Relaxed surfaces of In2Ca3O6 (Pbam)

Miller indices refer to the conventional cell with roughly a = 10.9 Å, b = 16.6 Å, c = 3.2 Å. A slab's termination, or an adsorbate's site, needn't be the most stable one. Unless it was free, the lattice is the bulk crystal's, which may come from another functional.

A (010) slab (12 Ca, 8 In and 24 O atoms), relaxed in r2SCAN:
44
Lattice="3.214 0 0 0 10.9657 0 0 0 31.7529" pbc="T T F"
O 1.607 2.537 7.535
In 0 3.602 8.196
O 1.607 5.082 8.818
Ca 1.607 0.878 9.173
O 0 10.406 9.214
Ca 0 6.642 9.526
O 0 2.516 10.25
O 1.607 7.978 10.435
In 0 9.441 10.948
Ca 1.607 4.049 10.984
O 0 5.549 11.657
O 1.607 0.106 11.77
In 0 1.509 12.334
Ca 1.607 6.963 12.523
O 1.607 2.919 12.931
O 0 8.631 12.958
Ca 1.607 9.983 14.003
Ca 0 4.144 14.203
O 0 0.598 14.315
O 1.607 5.935 14.642
In 0 7.101 15.645
O 1.607 3.079 15.863
O 1.607 8.562 15.89
In 0 1.618 16.108
O 1.607 0.452 17.111
O 0 6.08 17.438
Ca 0 9.627 17.549
Ca 1.607 4.5 17.75
O 0 3.149 18.795
O 1.607 8.402 18.822
Ca 1.607 1.48 19.23
In 0 6.992 19.419
O 1.607 5.589 19.983
O 0 0.066 20.095
In 0 3.958 20.804
Ca 1.607 9.532 20.769
O 1.607 2.495 21.318
O 0 7.999 21.503
Ca 0 1.16 22.227
O 0 4.923 22.539
Ca 1.607 6.361 22.58
O 1.607 10.565 22.935
In 0 9.085 23.557
O 1.607 8.02 24.218

A (130) slab (36 Ca, 24 In and 72 O atoms), relaxed in r2SCAN with the first 63 atoms held:
132
Lattice="3.214 0 0 0 36.8513 0 0 0 30.1977" pbc="T T F"
O 1.607 11.854 12.2
O 1.607 21.327 12.335
Ca 0 29.302 12.3
In 0 32.602 12.276
O 0 8.772 12.452
O 1.607 14.926 12.472
O 1.607 17.834 12.52
In 0 22.807 12.484
O 1.607 6.047 12.57
O 1.607 24.472 12.57
O 1.607 31.111 12.619
O 0 3.322 12.688
In 0 26.138 12.656
O 1.607 34.018 12.668
Ca 0 19.643 12.84
O 1.607 27.618 12.804
O 1.607 0.24 12.94
In 0 16.343 12.863
Ca 0 13.185 13.466
Ca 1.607 10.019 13.681
In 0 7.105 13.859
Ca 1.607 4.079 14.204
In 0 0.849 14.343
O 0 22.792 14.614
O 1.607 19.878 14.831
O 0 25.996 14.832
O 0 16.483 14.946
O 1.607 8.103 14.961
O 0 10.941 15.041
O 0 29.367 15.041
Ca 1.607 31.008 14.975
Ca 1.607 34.407 14.958
O 0 5.4 15.136
O 1.607 13.78 15.12
Ca 1.607 24.327 15.124
Ca 1.607 27.726 15.106
O 0 32.738 15.249
O 1.607 2.005 15.251
O 0 35.942 15.468
In 0 21.033 15.738
Ca 1.607 17.804 15.878
In 0 14.778 16.222
Ca 1.607 11.863 16.4
Ca 0 8.698 16.616
O 1.607 21.643 17.141
Ca 0 2.239 17.242
In 0 5.54 17.218
O 1.607 31.116 17.277
O 0 18.561 17.394
O 1.607 24.715 17.414
In 0 32.596 17.426
O 1.607 15.836 17.512
O 1.607 27.623 17.462
O 1.607 34.261 17.512
O 1.607 4.049 17.561
O 1.607 6.956 17.609
O 0 13.111 17.63
In 0 35.927 17.597
O 1.607 0.556 17.746
In 0 26.132 17.805
Ca 0 29.432 17.781
O 1.607 10.029 17.882
Ca 0 22.974 18.408
O 1.607 5.107 7.599
O 1.607 8.051 7.623
O 3.213 35.865 7.585
In 0 6.507 7.89
O 1.597 32.895 7.998
Ca 0 9.535 8.254
O 1.606 26.658 8.3
Ca 1.606 0.105 8.57
Ca 0 3.602 8.67
In 3.203 34.069 8.651
In 3.213 27.578 9.138
Ca 1.604 31.147 9.456
O 0 1.606 9.654
O 0 13.131 9.668
O 1.607 10.146 9.771
Ca 1.607 24.7 9.935
O 0 6.776 9.989
O 3.212 29.45 9.983
Ca 1.607 21.216 10.085
O 1.612 35.315 10.053
O 1.607 4.113 10.245
Ca 1.607 14.661 10.156
O 0 16.332 10.227
Ca 1.607 17.924 10.225
O 0 19.635 10.285
O 0 22.97 10.275
O 3.211 32.494 10.273
O 3.214 26.08 10.635
In 0 11.474 10.751
Ca 1.607 8.04 10.98
Ca 1.607 2.06 11.339
In 0 5.043 11.344
Ca 0.005 35.568 11.615
In 0.001 16.816 18.715
Ca 1.607 19.745 18.735
In 0 10.677 19.24
Ca 1.61 13.863 19.171
O 3.213 32.657 19.48
O 3.204 2.285 19.752
Ca 1.627 7.368 19.827
O 1.608 17.779 19.826
O 3.211 35.781 19.823
Ca 1.601 0.699 19.992
Ca 1.588 3.907 20
O 1.607 23.424 20.007
O 0 26.217 19.952
O 3.211 5.714 20.127
O 0.003 15.175 20.088
O 0 29.265 20.085
Ca 1.606 34.109 20.073
O 1.607 11.778 20.224
O 0.034 8.917 20.353
O 0 20.322 20.448
Ca 1.607 27.748 20.44
In 3.213 31.181 20.951
In 0 24.443 21.167
Ca 0.002 18.143 21.414
Ca 1.607 21.678 21.579
O 1.606 31.915 21.903
Ca 0.02 12.073 22.167
In 0.011 15.254 22.206
In 3.124 5.653 22.287
O 1.507 4.427 22.415
In 0.087 8.961 22.447
O 1.777 7.397 22.512
O 1.623 13.781 22.476
O 1.614 16.723 22.468
O 0 22.915 22.458
O 1.665 10.326 22.837

A (101) slab (48 Ca, 32 In and 96 O atoms), relaxed in r2SCAN with the first 64 atoms held:
176
Lattice="11.427 0 0 0 16.6074 0 0 0 27.2604" pbc="T T F"
O 4.352 11.251 11.448
O 10.175 10.886 11.48
Ca 4.885 2.346 11.604
Ca 10.86 2.417 11.681
In 11.083 8.978 11.746
Ca 5.283 9.102 11.721
In 11.195 12.682 11.779
O 6.208 4.215 11.992
O 0.475 6.97 11.986
O 6.371 7.095 12.04
O 6.701 15.399 12.136
O 6.864 12.518 12.184
O 1.17 15.274 12.19
In 1.989 0.674 12.43
In 1.877 4.378 12.397
Ca 7.789 0.798 12.455
Ca 2.212 10.721 12.495
Ca 8.188 10.649 12.572
O 2.898 2.582 12.696
O 8.72 2.947 12.728
O 3.453 8.304 12.859
O 9.167 8.304 12.859
O 9.614 13.66 12.99
O 4.009 14.025 13.022
Ca 10.146 5.958 13.146
Ca 4.695 5.887 13.223
In 5.03 12.229 13.321
Ca 10.545 15.809 13.263
In 4.918 15.933 13.288
O 5.737 1.333 13.528
O 0.043 4.089 13.534
O 0.206 1.208 13.582
O 0.536 9.512 13.679
O 6.432 9.637 13.732
O 0.699 12.393 13.726
In 7.139 3.926 13.939
Ca 1.624 7.505 13.997
In 7.251 7.63 13.972
Ca 7.474 14.19 14.037
Ca 2.022 14.262 14.114
O 8.159 5.722 14.238
O 2.555 5.356 14.27
O 3.001 0 14.401
O 8.715 0 14.401
O 3.448 11.251 14.532
O 9.271 10.886 14.564
Ca 3.981 2.346 14.688
Ca 9.956 2.417 14.765
In 10.179 8.978 14.83
Ca 4.379 9.102 14.805
In 10.291 12.682 14.863
O 5.304 4.215 15.076
O 10.998 6.97 15.07
O 5.467 7.095 15.124
O 5.797 15.399 15.221
O 5.96 12.518 15.268
O 0.266 15.274 15.274
In 1.085 0.674 15.514
Ca 6.885 0.798 15.54
In 0.973 4.378 15.481
Ca 1.308 10.721 15.58
Ca 7.284 10.649 15.656
O 1.994 2.582 15.781
O 7.816 2.947 15.812
O 8.35 9.523 7.448
O 10.094 5.974 7.69
O 2.35 9.184 7.705
Ca 3.375 7.236 7.777
In 9.213 7.811 7.79
Ca 3.845 14.459 7.919
O 2.636 12.655 8.002
O 4.305 5.014 8.175
Ca 8.952 13.932 8.198
O 10.695 0.554 8.283
Ca 5.302 2.783 8.256
O 11.092 11.226 8.302
O 4.774 0.212 8.392
Ca 6.371 9.129 8.563
O 5.413 11.049 8.647
In 0.633 9.436 8.681
Ca 0.141 2.407 8.758
In 8.655 5.018 8.752
O 7.538 6.955 8.888
In 0.856 12.822 8.889
O 1.797 6.423 9.004
O 6.888 4.085 9.061
Ca 3.337 10.776 9.1
O 2.165 15.325 9.105
O 7.783 15.45 9.148
Ca 8.778 0.833 9.264
Ca 9.138 10.693 9.353
In 2.992 0.595 9.492
O 3.561 2.616 9.533
In 2.725 4.572 9.461
O 7.961 12.577 9.485
O 9.538 3.124 9.576
O 4.577 7.981 9.589
O 10.39 8.383 9.562
O 10.614 13.786 9.809
O 4.995 14.105 9.789
Ca 11.267 6.082 9.928
Ca 5.586 5.899 9.968
Ca 0.065 15.921 10
In 5.947 16.005 10.039
In 5.982 12.258 10.185
O 6.754 1.524 10.422
O 1.172 1.237 10.489
O 0.87 4.061 10.477
O 1.464 9.516 10.634
O 7.458 9.504 10.589
In 7.818 3.463 10.902
O 9.096 5.66 10.854
Ca 2.617 7.555 10.87
In 8.137 7.558 10.945
O 1.6 12.423 10.851
Ca 3.007 14.215 11.01
Ca 8.335 14.154 11.087
O 9.708 0.249 11.293
O 3.47 5.364 11.327
O 3.952 0.037 11.387
O 8.216 8.341 15.873
O 8.698 13.668 15.933
O 2.46 8.553 15.968
Ca 3.834 5.85 16.174
Ca 9.161 5.911 16.25
In 4.032 15.862 16.316
O 10.568 4.119 16.409
In 4.35 11.767 16.358
O 3.073 13.963 16.407
Ca 9.552 15.859 16.39
O 10.704 1.212 16.627
O 4.71 1.2 16.671
O 10.997 9.541 16.771
O 5.415 9.827 16.838
O 11.299 12.365 16.783
In 6.186 3.954 17.075
In 6.222 7.701 17.222
Ca 0.677 7.618 17.26
Ca 6.582 14.202 17.293
Ca 0.902 14.385 17.332
O 1.555 5.483 17.452
O 7.174 5.801 17.471
O 1.778 0.08 17.698
O 8.607 10.92 17.728
O 2.631 11.427 17.684
O 7.591 16.284 17.672
O 4.207 4.273 17.775
In 9.176 8.899 17.768
In 9.443 12.876 17.799
Ca 3.031 2.389 17.907
Ca 3.391 9.137 17.997
O 4.386 7.147 18.112
Ca 8.831 2.472 18.16
O 10.004 7.021 18.156
O 5.28 12.389 18.2
O 10.372 14.726 18.256
In 11.312 4.519 18.372
O 4.63 15.258 18.372
Ca 0.601 10.711 18.503
In 3.514 13.322 18.509
In 0.109 1.132 18.579
O 6.755 2.745 18.613
Ca 5.797 0.825 18.697
O 7.394 8.516 18.869
O 1.076 2.922 18.959
O 1.473 8.858 18.977
Ca 6.866 11.087 19.004
Ca 3.216 5.628 19.063
O 7.863 13.317 19.086
O 9.532 4.352 19.258
Ca 8.323 6.156 19.341
Ca 8.794 15.54 19.483
In 2.955 16.114 19.47
O 9.819 0.881 19.555
O 2.075 14.277 19.571
O 3.818 1.219 19.812
